Relaxed crystal structures

BaTiO3 (P63/mmc), relaxed in r2SCAN+rVV10:
{"group": "P6_3/mmc", "cell": {"a": 5.708, "c": 13.916}, "sites": [["Ba", "2b", 0, 0, 0.25], ["Ba", "4f", "1/3", "2/3", 0.097], ["Ti", "2a", 0, 0, 0], ["Ti", "4f", "1/3", "2/3", 0.6536], ["O", "6h", 0.5174, 0.0348, 0.25], ["O", "12k", 0.1653, 0.3306, 0.5805]]}
